Relaxed structures: Im-3m Na(111) on P63/mmc Hf3Al3C5(0001)

4 cells of Na(111) on 13 of Hf3Al3C5(0001), with [1-10] along [7-5-20]; the film is strained by +0.9% and +0.9% in the plane and −0.3% along its normal. The learned potential PET-MAD placed the film on the substrate, for up to three pairs of terminations. DFT then relaxed up to 6 Å on each side of the interface, with the rest of the substrate held and the rest of the film rigid, and the same atoms of each slab alone.

The interface (Al39C65Hf39Na40), relaxed in r2SCAN+rVV10:
183
Lattice="-3.3123 11.474 0 -8.2807 -8.6055 0 0 0 38.4" pbc="T T F"
Al -6.627 -5.739 7.071
Al -8.283 -2.871 7.071
Al -4.971 -2.871 7.071
Al -9.94 -0.002 7.071
Al -6.627 -0.002 7.071
Al -3.315 -0.002 7.071
Al -0.003 -0.002 7.071
Al -8.283 2.866 7.071
Al -4.971 2.866 7.071
Al -1.659 2.866 7.071
Al -6.627 5.735 7.071
Al -3.315 5.735 7.071
Al -4.971 8.603 7.071
C -8.283 -4.784 7.291
C -4.971 -4.784 7.291
C -9.939 -1.915 7.291
C -6.627 -1.915 7.291
C -3.315 -1.915 7.291
C -8.283 0.953 7.291
C -4.971 0.953 7.291
C -1.659 0.953 7.291
C -9.939 3.822 7.291
C -6.627 3.822 7.291
C -3.315 3.822 7.291
C -4.971 6.69 7.291
C -3.315 9.559 7.291
Al -8.279 -4.78 9.25
Al -4.967 -4.78 9.25
Al -9.935 -1.911 9.25
Al -6.623 -1.911 9.25
Al -3.311 -1.911 9.25
Al -8.279 0.957 9.25
Al -4.967 0.957 9.25
Al -1.655 0.957 9.25
Al -9.935 3.826 9.25
Al -6.623 3.826 9.25
Al -3.311 3.826 9.25
Al -4.967 6.694 9.25
Al -3.311 9.563 9.25
C -6.624 -5.736 10.16
C -8.28 -2.868 10.16
C -4.968 -2.868 10.16
C -9.936 0.001 10.16
C -6.624 0.001 10.16
C -3.312 0.001 10.16
C 0 0.001 10.16
C -8.28 2.869 10.16
C -4.968 2.869 10.16
C -1.656 2.869 10.16
C -6.624 5.738 10.16
C -3.312 5.738 10.16
C -4.968 8.606 10.16
Hf -8.281 -6.694 11.543
Hf -6.625 -3.826 11.543
Hf -8.281 -0.957 11.543
Hf -4.969 -0.957 11.543
Hf -1.657 -0.957 11.543
Hf -9.937 1.911 11.543
Hf -6.625 1.911 11.543
Hf -3.313 1.911 11.543
Hf -8.281 4.78 11.543
Hf -4.969 4.78 11.543
Hf -1.657 4.78 11.543
Hf -6.625 7.648 11.543
Hf -3.313 7.648 11.543
C -8.281 -4.781 12.839
C -4.968 -4.781 12.839
C -9.937 -1.912 12.839
C -6.625 -1.912 12.839
C -3.312 -1.912 12.839
C -8.281 0.956 12.839
C -4.968 0.956 12.839
C -1.656 0.956 12.839
C -9.937 3.825 12.839
C -6.624 3.825 12.839
C -3.312 3.825 12.839
C -4.968 6.693 12.839
C -3.312 9.562 12.839
Hf -6.622 -5.736 14.178
Hf -8.28 -2.868 14.178
Hf -4.969 -2.868 14.178
Hf -9.935 0.004 14.179
Hf -6.622 0.002 14.185
Hf -3.314 0 14.178
Hf -0.001 -0.001 14.18
Hf -8.28 2.871 14.178
Hf -4.968 2.87 14.182
Hf -1.657 2.87 14.184
Hf -6.624 5.736 14.186
Hf -3.311 5.736 14.178
Hf -4.966 8.605 14.179
C -8.286 -6.691 15.527
C -6.624 -3.825 15.533
C -8.278 -0.953 15.527
C -4.967 -0.954 15.527
C -1.656 -0.954 15.527
C -9.936 1.912 15.526
C -6.622 1.914 15.534
C -3.314 1.914 15.534
C -8.28 4.78 15.527
C -4.968 4.78 15.534
C -1.657 4.781 15.527
C -6.623 7.644 15.528
C -3.314 7.649 15.527
Hf -8.277 -4.779 16.799
Hf -4.972 -4.782 16.802
Hf -9.934 -1.905 16.784
Hf -6.621 -1.917 16.8
Hf -3.307 -1.92 16.786
Hf -1.663 0.947 16.8
Hf -8.283 0.966 16.802
Hf -4.963 0.96 16.812
Hf -9.942 3.819 16.785
Hf -6.622 3.815 16.812
Hf -3.319 3.825 16.811
Hf -4.957 6.69 16.802
Hf -3.311 9.56 16.818
C -3.305 0.007 18.231
C -8.284 2.865 18.226
C -3.317 5.745 18.229
C -6.635 -5.728 18.256
C -8.273 -2.855 18.253
C -4.966 -2.872 18.252
C -9.941 0.014 18.26
C -6.607 -0.001 18.307
C -0.007 -0.001 18.262
C -4.97 2.874 18.29
C -1.662 2.892 18.308
C -6.639 5.727 18.312
C -4.96 8.607 18.266
Al -8.29 -6.703 19.048
Al -4.915 -0.974 19.038
Al -8.329 4.741 19.036
Al -1.666 4.84 19.031
Al -6.625 -3.82 19.098
Al -8.289 -0.94 19.05
Al -1.69 -0.945 19.087
Al -9.913 1.936 19.091
Al -6.645 1.926 19.116
Al -3.318 1.891 19.116
Al -4.949 4.791 19.114
Al -6.615 7.649 19.057
Al -3.305 7.615 19.088
Na -6.391 -0.3 21.47
Na -1.52 3.238 21.467
Na -7.021 5.692 21.468
Na -3.342 9.547 21.519
Na -4.981 2.878 21.73
Na -7.003 -7.177 21.825
Na -3.598 -2.467 21.819
Na -9.367 -1.847 21.81
Na -2.548 0.438 22.431
Na -8.315 1.962 22.426
Na -4.116 6.216 22.507
Na -6.64 -3.825 22.814
Na -5.694 -0.496 24.623
Na -1.752 3.937 24.621
Na -7.582 5.134 24.617
Na -3.348 9.557 24.679
Na -7.587 -7.15 25.477
Na -3.334 -2.971 25.474
Na -9.075 -1.377 25.471
Na -5.012 2.863 25.477
Na -6.662 -3.825 26.789
Na -2.522 0.478 26.789
Na -8.318 1.912 26.789
Na -4.178 6.215 26.789
Na -5.832 -0.476 28.024
Na -1.692 3.826 28.024
Na -7.489 5.261 28.024
Na -3.348 9.563 28.024
Na -7.486 -7.166 29.341
Na -3.346 -2.864 29.341
Na -9.142 -1.429 29.341
Na -5.002 2.873 29.341
Na -6.657 -3.814 30.313
Na -2.516 0.489 30.313
Na -8.313 1.923 30.313
Na -4.173 6.226 30.313
Na -5.821 -0.469 31.464
Na -1.681 3.833 31.464
Na -7.478 5.268 31.464
Na -3.337 9.57 31.464

The strained slab of Im-3m Na(111) alone (Na40), relaxed in r2SCAN+rVV10:
40
Lattice="-3.3123 11.474 0 -8.2807 -8.6055 0 0 0 24" pbc="T T F"
Na -5.893 -0.543 6.759
Na -1.64 3.83 6.76
Na -7.591 5.297 6.765
Na -3.356 9.565 6.767
Na -5.034 2.867 7.941
Na -3.362 -2.865 8.033
Na -7.528 -7.188 8.064
Na -9.187 -1.438 8.05
Na -6.678 -3.836 8.908
Na -2.561 0.481 8.901
Na -8.337 1.906 8.907
Na -4.202 6.19 8.896
Na -5.857 -0.484 10.24
Na -1.706 3.82 10.241
Na -7.511 5.246 10.246
Na -3.346 9.562 10.243
Na -3.352 -2.873 11.549
Na -5.014 2.869 11.508
Na -7.498 -7.174 11.568
Na -9.147 -1.443 11.559
Na -6.662 -3.828 12.566
Na -2.522 0.475 12.566
Na -8.318 1.909 12.566
Na -4.178 6.212 12.566
Na -5.833 -0.48 13.801
Na -1.693 3.823 13.801
Na -7.489 5.257 13.801
Na -3.349 9.56 13.801
Na -7.487 -7.17 15.118
Na -3.346 -2.867 15.118
Na -9.143 -1.433 15.118
Na -5.003 2.87 15.118
Na -6.657 -3.817 16.09
Na -2.517 0.485 16.09
Na -8.313 1.92 16.09
Na -4.173 6.222 16.09
Na -5.822 -0.473 17.241
Na -1.681 3.83 17.241
Na -7.478 5.264 17.241
Na -3.338 9.567 17.241

The interface (Al39C65Hf39Na40), relaxed in r2SCAN+rVV10:
183
Lattice="-3.3123 11.474 0 -8.2807 -8.6055 0 0 0 38.4" pbc="T T F"
Al -8.276 -6.692 7.296
Al -6.62 -3.824 7.296
Al -8.276 -0.955 7.296
Al -4.964 -0.955 7.296
Al -1.652 -0.955 7.296
Al -9.932 1.913 7.296
Al -6.62 1.913 7.296
Al -3.308 1.913 7.296
Al -8.276 4.782 7.296
Al -4.964 4.782 7.296
Al -1.652 4.782 7.296
Al -6.62 7.65 7.296
Al -3.308 7.65 7.296
C -6.619 -5.738 7.832
C -8.275 -2.869 7.832
C -4.963 -2.869 7.832
C -9.932 -0.001 7.832
C -6.619 -0.001 7.832
C -3.307 -0.001 7.832
C -11.588 2.868 7.832
C -8.275 2.868 7.832
C -4.963 2.868 7.832
C -1.651 2.868 7.832
C -6.619 5.736 7.832
C -3.307 5.736 7.832
C -4.963 8.605 7.832
Hf -8.281 -4.781 9.506
Hf -4.969 -4.781 9.506
Hf -9.938 -1.913 9.506
Hf -6.625 -1.913 9.506
Hf -3.313 -1.913 9.506
Hf -8.281 0.956 9.506
Hf -4.969 0.956 9.506
Hf -1.657 0.956 9.506
Hf -9.938 3.824 9.506
Hf -6.625 3.824 9.506
Hf -3.313 3.824 9.506
Hf -4.969 6.693 9.506
Hf -3.313 9.561 9.506
C -8.282 -6.695 10.703
C -6.626 -3.826 10.703
C -8.282 -0.958 10.703
C -4.97 -0.958 10.703
C -1.657 -0.958 10.703
C -9.938 1.911 10.703
C -6.626 1.911 10.703
C -3.313 1.911 10.703
C -8.282 4.779 10.703
C -4.97 4.779 10.703
C -1.657 4.779 10.703
C -6.626 7.648 10.703
C -3.313 7.648 10.703
Hf -6.625 -5.737 12.069
Hf -8.281 -2.869 12.069
Hf -4.968 -2.869 12.069
Hf -9.937 0 12.069
Hf -6.625 0 12.069
Hf -3.312 0 12.069
Hf 0 0 12.069
Hf -8.281 2.869 12.069
Hf -4.968 2.869 12.069
Hf -1.656 2.868 12.069
Hf -6.625 5.737 12.069
Hf -3.312 5.737 12.069
Hf -4.968 8.605 12.069
C -8.281 -4.781 13.426
C -4.968 -4.781 13.426
C -9.937 -1.912 13.426
C -6.625 -1.912 13.426
C -3.312 -1.912 13.426
C -8.281 0.956 13.426
C -4.968 0.956 13.426
C -1.656 0.956 13.426
C -9.937 3.825 13.426
C -6.624 3.825 13.426
C -3.312 3.825 13.426
C -4.968 6.693 13.426
C -3.312 9.562 13.426
Hf -8.279 -6.691 14.667
Hf -6.629 -3.827 14.666
Hf -8.28 -0.959 14.66
Hf -4.972 -0.957 14.666
Hf -1.653 -0.951 14.662
Hf -9.938 1.911 14.659
Hf -6.622 1.917 14.662
Hf -3.31 1.911 14.664
Hf -8.273 4.774 14.663
Hf -4.969 4.776 14.664
Hf -1.659 4.778 14.665
Hf -6.62 7.649 14.661
Hf -3.311 7.649 14.663
C -8.285 -2.867 16.133
C -8.271 2.875 16.147
C -4.984 2.866 16.127
C -1.661 2.876 16.149
C -6.617 5.733 16.15
C -6.636 -5.732 16.213
C -4.965 -2.866 16.188
C -9.944 0.007 16.156
C -6.627 -0.013 16.169
C -3.297 0.021 16.174
C -11.586 2.867 16.155
C -3.311 5.732 16.172
C -4.974 8.605 16.162
Al -4.942 -4.793 16.919
Al -8.323 -4.748 16.948
Al -9.919 -1.908 16.921
Al -6.648 -1.939 16.939
Al -3.302 -1.886 16.92
Al -8.282 0.967 16.906
Al -4.974 0.969 16.918
Al -1.615 0.983 16.942
Al -9.924 3.799 16.927
Al -3.343 3.793 16.928
Al -4.969 6.688 16.927
Al -3.327 9.562 16.93
Al -6.615 3.828 16.953
Al -6.636 -5.731 18.764
Al -4.928 -2.883 18.827
Al -6.64 -0.015 18.835
Al -3.284 0.062 18.84
Al -3.289 5.713 18.824
C -4.973 -4.79 18.944
C -9.956 -1.884 18.926
C -3.311 -1.862 18.946
Al -9.93 0.025 18.86
C -8.276 0.946 18.901
C -4.98 0.92 18.921
Al -11.548 2.848 18.926
Al -8.27 2.839 18.936
C -3.372 3.816 18.925
Al -6.606 5.765 18.943
Al -5.008 8.597 18.885
C -8.295 -4.77 18.987
Al -8.317 -2.84 19.019
C -6.609 -1.939 18.976
C -1.605 0.976 18.974
Al -5.002 2.816 18.993
Al -1.712 2.903 18.974
C -9.912 3.834 18.954
C -6.63 3.841 18.988
C -4.938 6.689 18.955
C -3.336 9.543 18.957
Na -4.969 -0.967 20.933
Na -6.498 -3.841 21.046
Na -3.235 7.679 20.974
Na -8.361 -6.555 21.055
Na -1.735 -0.915 21.138
Na -8.293 4.685 21.054
Na -4.703 4.689 21.174
Na -8.132 0.551 21.448
Na -9.376 -3.04 22.785
Na -6.548 7.447 22.752
Na -4.608 1.609 22.908
Na -10.47 2.544 23.183
Na -5.902 -1.84 24.185
Na -7.191 3.743 24.202
Na -1.474 2.268 24.259
Na -3.276 8.048 24.34
Na -6.459 -5.314 24.745
Na -2.485 -1.002 25.041
Na -4.014 4.736 25.155
Na -8.215 0.452 25.269
Na -9.034 -2.909 26.53
Na -4.894 1.394 26.53
Na -10.69 2.828 26.53
Na -6.55 7.131 26.53
Na -5.723 -1.95 27.765
Na -1.583 2.352 27.765
Na -7.379 3.787 27.765
Na -3.239 8.089 27.765
Na -6.553 -5.293 29.082
Na -2.412 -0.991 29.082
Na -8.209 0.444 29.082
Na -4.069 4.746 29.082
Na -9.041 -2.899 30.054
Na -4.901 1.404 30.054
Na -10.697 2.838 30.054
Na -6.557 7.141 30.054
Na -5.723 -1.937 31.205
Na -1.583 2.365 31.205
Na -7.38 3.8 31.205
Na -3.239 8.102 31.205
